Relaxed structures from a DFT study of C at the coincidence interface of Mo(110) with N-terminated TiN(111)

They can include metastable forms and reference structures, such as a clean host or a free molecule. Learned potentials proposed many of the starting structures, and made any amorphous part.

A periodic cell (CMo83N52Ti39), relaxed in r2SCAN with the first 40 atoms held:
175
Lattice="7.2762 2.5725 0 -1.819 12.8626 0 -0.2757 -3.5504 21.373" pbc="T T T"
Ti 0.015 -1.74 17.378
Ti 2.944 -1.738 17.407
Ti 1.447 0.794 17.412
Ti 4.363 0.821 17.388
Ti 2.827 3.326 17.446
Ti 5.783 3.336 17.439
Ti 4.052 11.103 17.44
Ti -0.108 3.313 17.484
Ti 4.223 5.902 17.507
Ti -0.28 8.522 17.497
Ti 1.272 5.947 17.57
Ti 2.655 8.497 17.606
Ti 5.615 8.504 17.551
N -0.018 -0.075 18.58
N 2.939 -0.001 18.638
N 1.364 2.379 18.619
N 4.292 2.438 18.578
N 1.493 -2.5 18.743
N 5.896 0.07 18.739
N 2.763 4.922 18.721
N 5.657 4.893 18.734
N -0.099 4.889 18.769
N 4.308 7.502 18.804
N 2.532 10.395 18.79
N 5.403 10.395 18.83
N 1.118 7.726 18.938
Mo 1.327 3.854 20.045
Mo 0.167 -1.526 20.117
Mo 2.932 -1.48 20.129
Mo 4.039 3.883 20.07
Mo 5.771 6.43 20.092
Mo 2.882 6.502 20.074
Mo -0.609 1.146 20.228
Mo 2.06 1.147 20.243
Mo 4.737 1.131 20.185
Mo -0.511 8.806 20.2
Mo 3.935 11.397 20.162
Mo 0.17 6.25 20.304
Mo 4.79 8.903 20.287
Mo 2.164 9.014 20.381
Mo 1.457 3.457 1.006
Mo 4.169 3.461 1.031
Mo 6.892 3.46 1.043
Mo 5.989 6.049 0.966
Mo 0.521 6.071 1.002
Mo 3.242 6.069 0.966
Mo 2.36 8.632 1.014
Mo 5.069 8.651 1.011
Mo 2.327 0.906 1.069
Mo -0.392 8.606 1.099
Mo -1.301 11.203 1.109
Mo 1.432 11.181 1.122
Mo 4.165 11.175 1.105
Mo 3.253 13.791 1.139
Mo -0.378 4.772 3.247
Mo 0.491 2.209 3.271
Mo 3.21 2.211 3.287
Mo 5.947 2.211 3.287
Mo 2.337 4.781 3.251
Mo 5.047 4.781 3.262
Mo 1.452 7.334 3.272
Mo 4.177 7.34 3.251
Mo 0.514 9.906 3.303
Mo 3.25 9.902 3.293
Mo 5.987 9.903 3.284
Mo -0.42 12.49 3.295
Mo 2.307 12.491 3.305
Mo 5.05 12.483 3.318
Mo 2.309 0.913 5.494
Mo 5.026 0.909 5.491
Mo 1.417 3.509 5.495
Mo 4.147 3.506 5.473
Mo 6.867 3.496 5.486
Mo 0.522 6.064 5.484
Mo 3.248 6.069 5.511
Mo 5.979 6.069 5.498
Mo -0.411 8.631 5.495
Mo 2.328 8.632 5.484
Mo 5.058 8.618 5.485
Mo -1.345 11.197 5.49
Mo 1.384 11.198 5.497
Mo 4.097 11.214 5.474
Mo 1.32 -0.412 7.723
Mo 0.539 2.206 7.724
Mo 3.216 2.181 7.695
Mo 5.896 2.178 7.695
Mo 2.467 4.803 7.735
Mo 5.149 4.826 7.742
Mo 4.211 7.386 7.726
Mo 0.426 9.902 7.74
Mo 5.808 10.025 7.665
Mo 2.218 12.438 7.741
Mo 4.931 12.486 7.748
Mo -0.276 4.851 7.771
Mo 1.435 7.36 7.767
Mo 3.166 9.89 7.751
C -0.116 6.613 8.92
Mo 4.6 0.775 10.02
Mo 5.507 8.411 10.011
Mo -0.233 8.507 9.998
Mo 1.289 11.031 10.019
Mo 4.152 11.028 10.016
Mo -1.591 11.05 10.007
Mo 1.63 0.763 10.068
Mo -0.116 3.292 10.063
Mo 2.873 3.263 10.081
Mo 5.89 3.296 10.075
Mo 1.39 5.751 10.08
Mo 4.234 5.869 10.076
Mo 2.689 8.432 10.054
N 0.106 -0.061 11.291
N 3.076 -0.08 11.287
N 1.387 2.522 11.329
N 4.393 2.518 11.31
N -0.196 5.056 11.336
N 5.721 5.072 11.349
N 1.232 7.587 11.333
N -0.192 10.188 11.325
N 2.707 10.17 11.329
N 5.604 10.165 11.316
N 4.179 12.767 11.295
N 2.83 5.022 11.408
N 4.144 7.599 11.376
Ti 1.544 -0.947 12.523
Ti 5.873 1.645 12.525
Ti 2.919 1.66 12.534
Ti 2.657 11.912 12.545
Ti -0.034 1.661 12.57
Ti 1.332 4.213 12.605
Ti 4.281 4.233 12.594
Ti -0.185 6.756 12.603
Ti 2.747 6.773 12.63
Ti 5.678 6.771 12.621
Ti -1.694 9.326 12.572
Ti 1.245 9.32 12.6
Ti 4.163 9.334 12.609
N 0.081 -1.804 13.738
N 1.475 0.769 13.723
N 4.416 0.773 13.723
N 5.802 3.343 13.745
N 2.848 3.344 13.771
N -0.103 3.355 13.793
N 1.285 5.918 13.815
N 4.228 5.921 13.821
N -0.223 8.474 13.795
N 2.699 8.474 13.819
N 5.629 8.486 13.816
N 4.122 11.047 13.778
N 1.191 11.053 13.757
Ti 0.019 -0.086 14.981
Ti 2.958 -0.092 14.984
Ti 5.888 -0.101 14.999
Ti 1.391 2.475 14.986
Ti 4.354 2.479 14.99
Ti 2.777 5.043 15.038
Ti 5.731 5.047 15.01
Ti -0.275 10.192 15.022
Ti 2.66 10.188 15.043
Ti -0.163 5.047 15.071
Ti 1.242 7.619 15.097
Ti 4.172 7.625 15.089
Ti 5.598 10.195 15.068
N 1.492 -0.931 16.186
N 4.424 -0.929 16.215
N -0.057 1.627 16.214
N 2.887 1.635 16.183
N 5.831 1.639 16.179
N 4.276 4.198 16.24
N -1.735 9.352 16.249
N 1.323 4.203 16.284
N -0.208 6.767 16.34
N 2.725 6.769 16.342
N 5.664 6.768 16.308
N 1.209 9.344 16.301
N 4.129 9.339 16.336

A periodic cell (CMo82N52Ti39), relaxed in r2SCAN with the first 40 atoms held:
174
Lattice="7.2762 2.5725 0 -1.819 12.8626 0 -0.2757 -3.5504 21.373" pbc="T T T"
Ti 0.015 -1.74 17.378
Ti 2.944 -1.738 17.407
Ti 1.447 0.794 17.412
Ti 4.363 0.821 17.388
Ti 2.827 3.326 17.446
Ti 5.783 3.336 17.439
Ti 4.052 11.103 17.44
Ti -0.108 3.313 17.484
Ti 4.223 5.902 17.507
Ti -0.28 8.522 17.497
Ti 1.272 5.947 17.57
Ti 2.655 8.497 17.606
Ti 5.615 8.504 17.551
N -0.018 -0.075 18.58
N 2.939 -0.001 18.638
N 1.364 2.379 18.619
N 4.292 2.438 18.578
N 1.493 -2.5 18.743
N 5.896 0.07 18.739
N 2.763 4.922 18.721
N 5.657 4.893 18.734
N -0.099 4.889 18.769
N 4.308 7.502 18.804
N 2.532 10.395 18.79
N 5.403 10.395 18.83
N 1.118 7.726 18.938
Mo 1.327 3.854 20.045
Mo 0.167 -1.526 20.117
Mo 2.932 -1.48 20.129
Mo 4.039 3.883 20.07
Mo 5.771 6.43 20.092
Mo 2.882 6.502 20.074
Mo -0.609 1.146 20.228
Mo 2.06 1.147 20.243
Mo 4.737 1.131 20.185
Mo -0.511 8.806 20.2
Mo 3.935 11.397 20.162
Mo 0.17 6.25 20.304
Mo 4.79 8.903 20.287
Mo 2.164 9.014 20.381
Mo 1.449 3.448 1.009
Mo 4.163 3.454 1.038
Mo 6.883 3.453 1.047
Mo 5.98 6.042 0.972
Mo 0.51 6.062 1.008
Mo 3.233 6.059 0.972
Mo 2.349 8.623 1.023
Mo 5.06 8.643 1.015
Mo 2.32 0.898 1.081
Mo -0.4 8.599 1.106
Mo -1.31 11.193 1.121
Mo 1.423 11.176 1.124
Mo 4.154 11.166 1.112
Mo 3.245 13.784 1.145
Mo 0.466 2.195 3.284
Mo 3.195 2.189 3.294
Mo 5.925 2.195 3.308
Mo -0.399 4.754 3.253
Mo 2.312 4.758 3.258
Mo 5.023 4.762 3.276
Mo 1.43 7.315 3.289
Mo 4.152 7.323 3.265
Mo 0.499 9.885 3.32
Mo 3.232 9.89 3.297
Mo 5.967 9.885 3.293
Mo -0.44 12.472 3.306
Mo 2.297 12.469 3.322
Mo 5.034 12.467 3.328
Mo 2.282 0.887 5.505
Mo 5.01 0.884 5.508
Mo 1.4 3.474 5.498
Mo 4.097 3.49 5.511
Mo 6.841 3.473 5.509
Mo 0.483 6.029 5.511
Mo 3.211 6.033 5.523
Mo 5.943 6.054 5.521
Mo -0.456 8.612 5.507
Mo 2.294 8.59 5.524
Mo 5.036 8.619 5.485
Mo -1.367 11.17 5.51
Mo 1.365 11.173 5.514
Mo 4.091 11.169 5.513
Mo 1.293 -0.434 7.74
Mo 3.176 2.123 7.702
Mo 5.864 2.134 7.718
Mo 0.518 2.218 7.739
Mo -0.412 4.774 7.702
Mo 4.152 7.347 7.721
Mo 1.293 7.411 7.749
Mo 5.096 4.729 7.75
Mo 0.404 9.895 7.769
Mo 3.172 9.887 7.754
Mo 5.906 9.888 7.769
Mo 2.21 12.419 7.754
Mo 4.949 12.424 7.766
Mo 2.364 4.832 7.867
C 2.6 6.552 9.022
Mo 4.593 0.759 10.031
Mo 2.641 8.435 10.022
Mo -1.592 11.043 10.018
Mo 1.297 11.037 10.032
Mo 4.152 11.002 10.037
Mo 1.641 0.751 10.058
Mo 2.936 3.236 10.077
Mo -0.129 3.312 10.086
Mo 5.937 3.322 10.08
Mo 4.213 5.809 10.06
Mo 5.643 8.4 10.082
Mo -0.246 8.499 10.07
N 0.127 -0.065 11.302
N 3.082 -0.076 11.302
N 1.423 2.529 11.306
N 4.432 2.508 11.313
N -0.155 5.054 11.332
N 4.162 7.62 11.318
N -0.191 10.215 11.345
N 5.606 10.162 11.329
N 4.189 12.765 11.309
N 2.852 5.013 11.424
N 5.742 5.055 11.378
N 1.23 7.686 11.401
N 2.706 10.177 11.355
Ti 1.554 -0.923 12.544
Ti 5.882 1.65 12.532
Ti 1.337 4.281 12.474
Ti -0.149 6.731 12.499
Ti 2.721 6.768 12.519
Ti -0.014 1.678 12.557
Ti 2.929 1.667 12.553
Ti 4.31 4.222 12.596
Ti 5.678 6.767 12.589
Ti -1.683 9.323 12.582
Ti 1.236 9.342 12.602
Ti 4.18 9.338 12.621
Ti 2.67 11.909 12.55
N 0.09 -1.806 13.744
N 1.485 0.782 13.736
N 4.426 0.782 13.732
N 5.832 3.344 13.757
N -0.087 3.366 13.773
N 2.851 3.361 13.756
N 1.294 5.924 13.783
N 4.22 5.926 13.805
N -0.215 8.469 13.791
N 2.71 8.475 13.802
N 5.641 8.483 13.796
N 4.129 11.048 13.786
N 1.201 11.073 13.78
Ti 0.028 -0.079 14.985
Ti 2.966 -0.084 14.992
Ti 5.893 -0.099 15.004
Ti 1.403 2.486 14.978
Ti 4.367 2.489 14.997
Ti 2.786 5.043 15.03
Ti 5.732 5.043 15.013
Ti -0.268 10.202 15.036
Ti -0.165 5.045 15.054
Ti 1.252 7.625 15.091
Ti 4.175 7.616 15.091
Ti 2.668 10.195 15.057
Ti 5.607 10.19 15.058
N 1.498 -0.925 16.193
N 4.429 -0.925 16.221
N -0.051 1.633 16.211
N 2.89 1.645 16.185
N 5.838 1.641 16.182
N 4.276 4.203 16.239
N -1.73 9.35 16.25
N 1.324 4.207 16.276
N -0.202 6.765 16.336
N 2.724 6.768 16.338
N 5.669 6.768 16.299
N 1.212 9.344 16.301
N 4.133 9.337 16.333

A periodic cell (CMo83N52Ti39), relaxed in r2SCAN with the first 40 atoms held:
175
Lattice="7.2762 2.5725 0 -1.819 12.8626 0 -0.2757 -3.5504 21.373" pbc="T T T"
Ti 0.015 -1.74 17.378
Ti 2.944 -1.738 17.407
Ti 1.447 0.794 17.412
Ti 4.363 0.821 17.388
Ti 2.827 3.326 17.446
Ti 5.783 3.336 17.439
Ti 4.052 11.103 17.44
Ti -0.108 3.313 17.484
Ti 4.223 5.902 17.507
Ti -0.28 8.522 17.497
Ti 1.272 5.947 17.57
Ti 2.655 8.497 17.606
Ti 5.615 8.504 17.551
N -0.018 -0.075 18.58
N 2.939 -0.001 18.638
N 1.364 2.379 18.619
N 4.292 2.438 18.578
N 1.493 -2.5 18.743
N 5.896 0.07 18.739
N 2.763 4.922 18.721
N 5.657 4.893 18.734
N -0.099 4.889 18.769
N 4.308 7.502 18.804
N 2.532 10.395 18.79
N 5.403 10.395 18.83
N 1.118 7.726 18.938
Mo 1.327 3.854 20.045
Mo 0.167 -1.526 20.117
Mo 2.932 -1.48 20.129
Mo 4.039 3.883 20.07
Mo 5.771 6.43 20.092
Mo 2.882 6.502 20.074
Mo -0.609 1.146 20.228
Mo 2.06 1.147 20.243
Mo 4.737 1.131 20.185
Mo -0.511 8.806 20.2
Mo 3.935 11.397 20.162
Mo 0.17 6.25 20.304
Mo 4.79 8.903 20.287
Mo 2.164 9.014 20.381
Mo 1.496 3.45 1.006
Mo 4.212 3.452 1.032
Mo 6.937 3.451 1.044
Mo 6.027 6.042 0.97
Mo 0.56 6.066 1
Mo 3.281 6.064 0.963
Mo 2.399 8.63 1.014
Mo 5.11 8.647 1.01
Mo 2.371 0.899 1.076
Mo -0.346 8.602 1.092
Mo -1.257 11.194 1.113
Mo 1.476 11.175 1.12
Mo 4.209 11.17 1.102
Mo 3.299 13.782 1.141
Mo 2.419 4.776 3.241
Mo 0.57 2.204 3.27
Mo 3.296 2.206 3.289
Mo 6.033 2.206 3.296
Mo -0.304 4.772 3.25
Mo 5.132 4.773 3.254
Mo 1.521 7.338 3.264
Mo 4.25 7.342 3.252
Mo 0.591 9.9 3.309
Mo 3.325 9.903 3.293
Mo 6.061 9.9 3.285
Mo -0.334 12.483 3.298
Mo 2.397 12.483 3.311
Mo 5.133 12.476 3.319
Mo -0.285 0.928 5.487
Mo 2.428 0.919 5.497
Mo 1.539 3.503 5.483
Mo 4.264 3.506 5.479
Mo 0.632 6.066 5.478
Mo 3.366 6.088 5.463
Mo 6.089 6.065 5.493
Mo -0.31 8.622 5.507
Mo 2.427 8.629 5.497
Mo 5.152 8.64 5.478
Mo -1.219 11.187 5.5
Mo 1.506 11.181 5.501
Mo 4.233 11.187 5.503
Mo 3.341 13.768 5.497
Mo 1.498 -0.417 7.702
Mo 3.474 2.163 7.722
Mo 6.096 2.193 7.701
Mo 2.604 4.825 7.707
Mo 5.317 4.829 7.73
Mo -0.292 4.88 7.683
Mo 1.557 7.364 7.729
Mo 4.298 7.368 7.729
Mo 2.383 12.43 7.72
Mo 5.097 12.446 7.749
Mo 0.809 2.275 7.774
Mo -1.208 7.349 7.752
Mo 0.563 9.88 7.761
Mo 3.326 9.877 7.758
C 1.175 4.057 8.908
Mo 2.818 3.235 10.048
Mo 1.133 5.948 9.994
Mo -0.223 8.461 10.03
Mo 2.658 8.461 10.041
Mo 5.52 8.455 10.028
Mo 4.174 11.05 10.021
Mo -1.632 11.08 10.041
Mo 1.286 11.077 10.027
Mo 1.491 0.724 10.079
Mo 4.496 0.736 10.06
Mo -0.393 3.335 10.055
Mo 5.746 3.311 10.064
Mo 4.076 5.891 10.058
N 2.984 -0.055 11.302
N -0.013 -0.035 11.305
N 1.278 2.534 11.313
N 4.312 2.501 11.342
N -0.26 5.068 11.336
N 2.651 5.064 11.334
N 1.212 7.615 11.35
N -0.213 10.2 11.308
N 2.692 10.193 11.323
N 5.589 10.178 11.332
N 4.136 12.785 11.301
N 5.571 5.059 11.381
N 4.113 7.616 11.35
Ti 1.484 -0.927 12.52
Ti 5.804 1.66 12.529
Ti 2.608 11.925 12.536
Ti -0.1 1.661 12.582
Ti 2.842 1.661 12.551
Ti 1.28 4.214 12.588
Ti 4.217 4.233 12.596
Ti -0.227 6.772 12.624
Ti 2.7 6.763 12.617
Ti 5.617 6.777 12.62
Ti -1.732 9.344 12.561
Ti 1.206 9.333 12.586
Ti 4.129 9.343 12.607
N 0.04 -1.796 13.736
N 1.421 0.778 13.729
N 4.373 0.777 13.728
N 2.787 3.35 13.768
N 5.744 3.349 13.753
N -0.157 3.36 13.79
N 1.246 5.929 13.815
N 4.175 5.93 13.817
N -0.255 8.485 13.796
N 2.667 8.486 13.811
N 5.593 8.494 13.819
N 1.157 11.061 13.752
N 4.09 11.056 13.774
Ti -0.011 -0.079 14.98
Ti 2.929 -0.086 14.982
Ti 5.867 -0.098 15.001
Ti 1.348 2.482 14.986
Ti 4.31 2.487 14.987
Ti 2.732 5.048 15.035
Ti 5.679 5.052 15.004
Ti -0.297 10.196 15.021
Ti -0.194 5.05 15.067
Ti 1.223 7.63 15.1
Ti 4.143 7.634 15.088
Ti 2.641 10.196 15.052
Ti 5.577 10.2 15.074
N 1.474 -0.928 16.187
N 4.408 -0.924 16.214
N -0.084 1.63 16.212
N 2.864 1.638 16.185
N 5.81 1.643 16.177
N 4.253 4.201 16.241
N -1.747 9.356 16.25
N 1.304 4.204 16.286
N -0.218 6.769 16.339
N 2.713 6.77 16.341
N 5.649 6.768 16.307
N 1.196 9.349 16.3
N 4.117 9.342 16.335

A periodic cell (CMo83N52Ti39), relaxed in r2SCAN with the first 40 atoms held:
175
Lattice="7.2762 2.5725 0 -1.819 12.8626 0 -0.2757 -3.5504 21.373" pbc="T T T"
Ti 0.015 -1.74 17.378
Ti 2.944 -1.738 17.407
Ti 1.447 0.794 17.412
Ti 4.363 0.821 17.388
Ti 2.827 3.326 17.446
Ti 5.783 3.336 17.439
Ti 4.052 11.103 17.44
Ti -0.108 3.313 17.484
Ti 4.223 5.902 17.507
Ti -0.28 8.522 17.497
Ti 1.272 5.947 17.57
Ti 2.655 8.497 17.606
Ti 5.615 8.504 17.551
N -0.018 -0.075 18.58
N 2.939 -0.001 18.638
N 1.364 2.379 18.619
N 4.292 2.438 18.578
N 1.493 -2.5 18.743
N 5.896 0.07 18.739
N 2.763 4.922 18.721
N 5.657 4.893 18.734
N -0.099 4.889 18.769
N 4.308 7.502 18.804
N 2.532 10.395 18.79
N 5.403 10.395 18.83
N 1.118 7.726 18.938
Mo 1.327 3.854 20.045
Mo 0.167 -1.526 20.117
Mo 2.932 -1.48 20.129
Mo 4.039 3.883 20.07
Mo 5.771 6.43 20.092
Mo 2.882 6.502 20.074
Mo -0.609 1.146 20.228
Mo 2.06 1.147 20.243
Mo 4.737 1.131 20.185
Mo -0.511 8.806 20.2
Mo 3.935 11.397 20.162
Mo 0.17 6.25 20.304
Mo 4.79 8.903 20.287
Mo 2.164 9.014 20.381
Mo 1.443 3.457 1.002
Mo 4.156 3.464 1.03
Mo 6.875 3.462 1.038
Mo 0.507 6.073 1.003
Mo 3.229 6.071 0.966
Mo 5.976 6.053 0.965
Mo 2.344 8.632 1.017
Mo 5.053 8.653 1.01
Mo 2.314 0.907 1.07
Mo -0.406 8.605 1.098
Mo -1.317 11.203 1.112
Mo 1.416 11.183 1.121
Mo 4.149 11.175 1.106
Mo 3.238 13.793 1.137
Mo 2.306 4.78 3.248
Mo 0.458 2.213 3.27
Mo 3.181 2.212 3.278
Mo 5.917 2.21 3.288
Mo -0.409 4.776 3.251
Mo 5.019 4.78 3.262
Mo 1.424 7.333 3.272
Mo 4.15 7.342 3.252
Mo 0.484 9.901 3.306
Mo 3.224 9.905 3.294
Mo 5.961 9.899 3.285
Mo -0.457 12.495 3.287
Mo 2.283 12.489 3.307
Mo 5.025 12.483 3.316
Mo 2.26 0.92 5.485
Mo 4.983 0.909 5.487
Mo 1.381 3.506 5.478
Mo 4.105 3.504 5.473
Mo 6.824 3.494 5.488
Mo 0.477 6.064 5.506
Mo 3.215 6.063 5.501
Mo 5.929 6.078 5.505
Mo -0.452 8.629 5.497
Mo 2.282 8.612 5.487
Mo 5.025 8.631 5.486
Mo -1.387 11.199 5.49
Mo 1.319 11.218 5.465
Mo 4.085 11.201 5.493
Mo 1.256 -0.423 7.723
Mo 0.474 2.209 7.714
Mo 3.147 2.193 7.687
Mo 5.832 2.168 7.704
Mo -0.324 4.809 7.733
Mo 2.381 4.835 7.733
Mo 5.068 4.793 7.735
Mo 1.411 7.373 7.729
Mo 2.986 10.022 7.654
Mo 2.134 12.487 7.739
Mo 4.898 12.468 7.741
Mo 4.199 7.413 7.78
Mo 0.356 9.879 7.756
Mo 5.897 9.914 7.783
C 4.307 9.181 8.919
Mo 1.664 0.76 10.035
Mo 4.602 0.768 10.015
Mo 2.628 8.403 10.001
Mo -1.6 11.037 10.012
Mo 1.268 11.036 10.011
Mo 4.162 11.078 9.992
Mo -0.082 3.264 10.089
Mo 2.909 3.286 10.074
Mo 5.938 3.31 10.077
Mo 1.324 5.859 10.08
Mo 4.235 5.859 10.069
Mo 5.77 8.303 10.094
Mo -0.191 8.429 10.051
N 0.137 -0.07 11.283
N 3.084 -0.085 11.287
N 1.436 2.511 11.328
N 4.42 2.521 11.296
N 5.726 5.076 11.347
N 4.17 7.611 11.34
N -0.189 10.175 11.318
N 2.708 10.16 11.305
N 5.615 10.151 11.327
N 4.186 12.765 11.31
N -0.082 5.005 11.424
N 2.795 5.054 11.364
N 1.25 7.587 11.37
Ti 1.554 -0.938 12.529
Ti 5.889 1.629 12.518
Ti 2.939 1.657 12.537
Ti 2.67 11.903 12.541
Ti -0.015 1.659 12.558
Ti 1.353 4.222 12.614
Ti 4.309 4.225 12.594
Ti -0.168 6.763 12.633
Ti 2.763 6.765 12.627
Ti 5.686 6.768 12.62
Ti -1.672 9.316 12.58
Ti 1.25 9.328 12.598
Ti 4.175 9.323 12.595
N 0.089 -1.805 13.736
N 1.486 0.769 13.724
N 4.428 0.771 13.725
N 5.814 3.34 13.735
N -0.085 3.346 13.8
N 2.865 3.343 13.769
N 1.303 5.917 13.831
N 4.24 5.923 13.814
N -0.214 8.47 13.804
N 2.712 8.475 13.815
N 5.641 8.48 13.819
N 1.202 11.049 13.756
N 4.131 11.044 13.774
Ti 0.025 -0.086 14.978
Ti 2.967 -0.097 14.981
Ti 5.892 -0.1 14.997
Ti 1.411 2.462 14.994
Ti 4.36 2.485 14.987
Ti 2.794 5.043 15.039
Ti 5.733 5.044 15.008
Ti -0.27 10.188 15.017
Ti 2.67 10.188 15.046
Ti -0.15 5.04 15.077
Ti 1.253 7.621 15.096
Ti 4.186 7.625 15.094
Ti 5.599 10.193 15.069
N 1.494 -0.931 16.185
N 4.428 -0.931 16.215
N -0.053 1.626 16.211
N 2.897 1.631 16.185
N 5.836 1.638 16.178
N 4.283 4.197 16.244
N -1.732 9.353 16.25
N 1.332 4.2 16.284
N -0.203 6.767 16.34
N 2.729 6.769 16.343
N 5.67 6.766 16.309
N 1.213 9.344 16.302
N 4.131 9.338 16.338

A periodic cell (CMo83N52Ti39), relaxed in r2SCAN with the first 40 atoms held:
175
Lattice="7.2762 2.5725 0 -1.819 12.8626 0 -0.2757 -3.5504 21.373" pbc="T T T"
Ti 0.015 -1.74 17.378
Ti 2.944 -1.738 17.407
Ti 1.447 0.794 17.412
Ti 4.363 0.821 17.388
Ti 2.827 3.326 17.446
Ti 5.783 3.336 17.439
Ti 4.052 11.103 17.44
Ti -0.108 3.313 17.484
Ti 4.223 5.902 17.507
Ti -0.28 8.522 17.497
Ti 1.272 5.947 17.57
Ti 2.655 8.497 17.606
Ti 5.615 8.504 17.551
N -0.018 -0.075 18.58
N 2.939 -0.001 18.638
N 1.364 2.379 18.619
N 4.292 2.438 18.578
N 1.493 -2.5 18.743
N 5.896 0.07 18.739
N 2.763 4.922 18.721
N 5.657 4.893 18.734
N -0.099 4.889 18.769
N 4.308 7.502 18.804
N 2.532 10.395 18.79
N 5.403 10.395 18.83
N 1.118 7.726 18.938
Mo 1.327 3.854 20.045
Mo 0.167 -1.526 20.117
Mo 2.932 -1.48 20.129
Mo 4.039 3.883 20.07
Mo 5.771 6.43 20.092
Mo 2.882 6.502 20.074
Mo -0.609 1.146 20.228
Mo 2.06 1.147 20.243
Mo 4.737 1.131 20.185
Mo -0.511 8.806 20.2
Mo 3.935 11.397 20.162
Mo 0.17 6.25 20.304
Mo 4.79 8.903 20.287
Mo 2.164 9.014 20.381
Mo 1.508 3.449 1.009
Mo 6.95 3.448 1.043
Mo 4.223 3.453 1.033
Mo 6.038 6.041 0.966
Mo 0.572 6.067 0.998
Mo 3.292 6.065 0.965
Mo 2.412 8.63 1.01
Mo 5.121 8.648 1.011
Mo 2.386 0.897 1.076
Mo -0.333 8.601 1.094
Mo -1.244 11.193 1.111
Mo 1.491 11.172 1.123
Mo 4.222 11.169 1.101
Mo 3.313 13.78 1.141
Mo -0.279 4.776 3.247
Mo 2.437 4.779 3.248
Mo 4.269 7.345 3.246
Mo 0.6 2.206 3.262
Mo 3.32 2.206 3.288
Mo 6.058 2.205 3.293
Mo 5.158 4.778 3.25
Mo 1.547 7.336 3.272
Mo 0.617 9.898 3.307
Mo 3.35 9.903 3.298
Mo 6.084 9.902 3.285
Mo -0.306 12.488 3.299
Mo 2.422 12.483 3.313
Mo 5.159 12.477 3.32
Mo -0.248 0.929 5.475
Mo 2.469 0.925 5.5
Mo 1.577 3.502 5.492
Mo 4.299 3.509 5.468
Mo 0.651 6.074 5.483
Mo 3.402 6.077 5.482
Mo 6.135 6.103 5.453
Mo -0.274 8.618 5.508
Mo 2.459 8.626 5.5
Mo 5.194 8.641 5.491
Mo -1.172 11.186 5.49
Mo 1.539 11.185 5.504
Mo 4.269 11.185 5.505
Mo 3.368 13.771 5.5
Mo 1.562 -0.394 7.707
Mo 6.205 2.136 7.688
Mo -0.184 4.823 7.713
Mo 5.426 4.845 7.682
Mo 2.523 4.879 7.698
Mo 1.593 7.365 7.747
Mo 4.352 7.38 7.72
Mo 2.43 12.447 7.723
Mo 5.148 12.433 7.734
Mo 0.831 2.26 7.755
Mo 3.567 2.27 7.764
Mo -1.154 7.319 7.757
Mo 0.602 9.88 7.758
Mo 3.354 9.89 7.761
C 4.048 4.065 8.895
Mo 5.747 3.234 10.029
Mo 1.139 5.888 10.028
Mo 4.033 5.955 9.987
Mo -0.225 8.474 10.03
Mo 2.659 8.463 10.036
Mo 5.546 8.461 10.043
Mo -1.656 11.045 10.039
Mo 1.27 11.085 10.034
Mo 4.172 11.061 10.026
Mo 1.443 0.742 10.083
Mo 4.468 0.743 10.087
Mo -0.282 3.333 10.06
Mo 2.536 3.34 10.087
N -0.029 -0.066 11.322
N 2.949 -0.045 11.305
N 4.221 2.541 11.308
N -0.26 5.058 11.35
N 2.653 5.084 11.335
N 5.57 5.073 11.322
N 1.207 7.608 11.339
N 4.112 7.621 11.35
N -0.225 10.203 11.312
N 2.687 10.195 11.318
N 5.589 10.189 11.334
N 4.116 12.788 11.304
N 1.21 2.497 11.386
Ti 1.459 -0.921 12.523
Ti 5.783 1.646 12.536
Ti 2.592 11.925 12.53
Ti -0.136 1.667 12.58
Ti 2.83 1.659 12.567
Ti 1.255 4.219 12.61
Ti 4.206 4.227 12.575
Ti -0.228 6.774 12.617
Ti 2.689 6.781 12.623
Ti 5.609 6.765 12.61
Ti -1.746 9.346 12.563
Ti 1.194 9.345 12.584
Ti 4.126 9.336 12.597
N 0.029 -1.798 13.739
N 1.404 0.774 13.739
N 4.353 0.78 13.726
N 5.719 3.346 13.748
N -0.173 3.359 13.801
N 2.773 3.357 13.767
N 1.238 5.931 13.818
N 4.169 5.932 13.809
N -0.262 8.485 13.793
N 2.662 8.489 13.81
N 5.585 8.496 13.815
N 1.146 11.064 13.752
N 4.08 11.057 13.771
Ti -0.028 -0.085 14.981
Ti 2.926 -0.089 14.985
Ti 5.852 -0.09 14.997
Ti 1.335 2.48 14.986
Ti 4.293 2.496 14.986
Ti 2.731 5.052 15.032
Ti 5.666 5.052 15.009
Ti -0.302 10.193 15.023
Ti 2.636 10.192 15.05
Ti -0.206 5.054 15.066
Ti 1.218 7.627 15.099
Ti 4.139 7.637 15.092
Ti 5.573 10.203 15.076
N 1.468 -0.927 16.185
N 4.406 -0.928 16.216
N -0.089 1.63 16.213
N 2.857 1.637 16.186
N 5.801 1.644 16.178
N 4.247 4.202 16.243
N -1.755 9.359 16.248
N 1.302 4.205 16.285
N -0.22 6.77 16.338
N 2.71 6.773 16.342
N 5.646 6.769 16.307
N 1.193 9.349 16.3
N 4.114 9.343 16.335
